Relaxed structures from a DFT study of one S atom on free-standing pristine monolayer 1H-WS2

They can include metastable forms, forms that only their symmetry keeps from distorting, and reference structures, such as a clean host or a free molecule. Many lattices were held, and may come from another functional. Learned potentials proposed many of the starting structures, and made any amorphous part.

A sheet (55 S and 27 W atoms), relaxed in r2SCAN+rVV10:
82
Lattice="14.2861 8.2481 0 -14.2861 8.2481 0 0 0 17" pbc="T T F"
S -1.569 0.905 6.03
S -6.332 3.654 6.012
S -3.159 3.668 5.998
S 0.021 3.668 5.998
S 3.193 3.654 6.012
S -11.092 6.404 6.013
S -7.919 6.404 6.012
S -4.745 6.408 6.011
S -1.569 6.406 6.012
S 1.607 6.407 6.01
S 4.78 6.403 6.011
S 7.954 6.403 6.012
S -12.667 9.149 5.999
S 9.529 9.148 5.998
S -9.502 9.152 6.012
S -6.331 9.154 6.012
S -3.156 9.154 6.01
S 0.018 9.154 6.01
S 3.193 9.153 6.011
S 6.364 9.152 6.01
S -7.919 11.903 6.012
S -4.747 11.9 6.01
S -1.569 11.903 6.01
S 1.609 11.9 6.01
S 4.78 11.903 6.011
S -3.166 14.643 5.998
S 0.029 14.643 5.998
W -3.186 1.838 7.556
W 0.047 1.838 7.557
W -7.919 4.571 7.572
W -4.741 4.575 7.569
W -1.569 4.567 7.568
W 1.603 4.575 7.569
W 4.781 4.571 7.572
W -12.684 7.322 7.568
W -9.504 7.321 7.573
W -6.332 7.321 7.572
W -3.157 7.322 7.572
W 0.02 7.322 7.571
W 3.194 7.32 7.571
W 6.366 7.32 7.572
W 9.546 7.322 7.567
W -11.091 10.065 7.57
W -7.918 10.071 7.572
W -4.743 10.069 7.571
W -1.569 10.07 7.57
W 1.605 10.069 7.571
W 4.78 10.07 7.572
W 7.953 10.065 7.569
W -6.332 12.817 7.572
W -3.161 12.82 7.568
W 0.023 12.82 7.568
W 3.193 12.818 7.572
W -1.569 15.535 7.557
S -1.569 0.905 9.076
S -6.33 3.653 9.129
S -3.158 3.653 9.13
S 0.02 3.653 9.13
S 3.191 3.654 9.13
S -11.097 6.405 9.13
S -7.919 6.403 9.134
S -4.744 6.405 9.132
S -1.569 6.401 9.129
S 1.606 6.405 9.131
S 4.78 6.403 9.133
S 7.958 6.405 9.129
S -12.681 9.155 9.13
S -9.505 9.153 9.133
S -6.33 9.154 9.132
S -3.155 9.155 9.132
S 0.018 9.154 9.132
S 3.193 9.153 9.131
S 6.366 9.153 9.132
S 9.543 9.155 9.13
S -7.919 11.903 9.133
S -4.744 11.902 9.131
S -1.569 11.904 9.128
S 1.606 11.902 9.131
S 4.78 11.903 9.133
S -3.154 14.65 9.129
S 0.016 14.65 9.13
S -1.571 0.912 11.002

A sheet (55 S and 27 W atoms), relaxed in r2SCAN+rVV10:
82
Lattice="14.2861 8.2481 0 -14.2861 8.2481 0 0 0 17" pbc="T T F"
S -6.341 3.673 6.436
S 3.16 3.657 6.392
S -7.954 6.403 6.413
S -4.754 6.371 6.442
S 1.562 6.426 6.394
S 4.748 6.421 6.357
S 7.939 6.417 6.397
S -9.528 9.138 6.395
S -6.346 9.125 6.381
S -3.169 9.127 6.41
S -0.02 9.157 6.412
S 3.141 9.189 6.379
S 6.323 9.174 6.378
S -7.94 11.899 6.358
S -4.768 11.887 6.38
S -1.577 11.919 6.439
S 1.553 11.945 6.443
S 4.733 11.94 6.408
S -1.599 6.349 6.475
S 11.113 6.423 6.489
S 9.532 9.162 6.487
S 3.111 14.688 6.477
S 1.535 0.927 6.557
S -3.16 3.601 6.554
S -0.017 3.616 6.555
S -0.048 14.708 6.555
S -1.55 0.938 6.821
W 4.768 4.586 7.921
W 3.168 7.349 7.93
W 6.32 7.328 7.931
W -7.926 10.068 7.932
W -4.773 10.052 7.945
W 4.731 10.087 7.943
W -6.369 12.808 7.932
W -4.771 4.569 8.04
W 1.62 4.63 7.982
W -9.525 7.325 7.986
W -6.357 7.313 7.969
W -3.185 7.317 8
W -0.006 7.335 7.985
W 9.474 7.303 8.019
W -11.055 10.086 7.983
W -1.6 10.066 7.978
W 1.567 10.084 7.969
W 7.872 10.074 7.975
W -3.214 12.778 7.978
W -0.016 12.829 8.042
W 3.157 12.83 8
W 6.33 12.827 7.977
W -1.585 4.569 8.106
W -12.71 7.341 8.108
W 10.989 10.056 8.177
W -1.67 15.485 8.178
W 0.128 1.909 8.269
S 3.231 3.7 9.52
S -7.94 6.407 9.538
S 4.748 6.415 9.485
S 7.861 6.373 9.518
S 1.619 6.468 9.527
S 6.279 9.145 9.509
S -9.464 9.166 9.529
S -6.357 9.155 9.509
S -3.197 9.162 9.534
S -0.008 9.166 9.538
S 3.163 9.164 9.507
S -7.945 11.904 9.486
S -4.816 11.863 9.511
S 4.749 11.897 9.532
S 0.123 3.857 9.643
S -4.785 6.425 9.563
S -1.591 6.455 9.587
S 9.306 9.13 9.607
S -12.475 9.177 9.644
S -1.622 11.875 9.558
S 1.586 11.888 9.564
S 7.886 11.903 9.555
S -3.315 14.494 9.609
S 3.208 14.64 9.588
S -3.211 3.681 9.667
S -0.005 14.623 9.669
S 11.986 8.751 10.017
S -0.684 1.447 10.643
